Relaxed structures from a DFT study of gaseous PbCl; name: lead monochloride

They can include metastable forms and fragments. An ion may have rearranged or come apart. Learned potentials proposed many of the starting structures.

The neutral form of PbCl (1 Cl and 1 Pb atoms, doublet), relaxed in ωB97X-D3(BJ):
2
pbc="F F F"
Pb 0.106 1.213 -0.131
Cl -0.106 -1.213 0.131

The cation of PbCl (1 Cl and 1 Pb atoms, charge +1, singlet), relaxed in ωB97X-D3(BJ):
2
pbc="F F F"
Pb 0.136 1.152 -0.138
Cl -0.136 -1.152 0.138

The anion of PbCl (1 Cl and 1 Pb atoms, charge -1, triplet), relaxed in ωB97X-D3(BJ):
2
pbc="F F F"
Pb 0.148 1.29 -0.155
Cl -0.148 -1.29 0.155
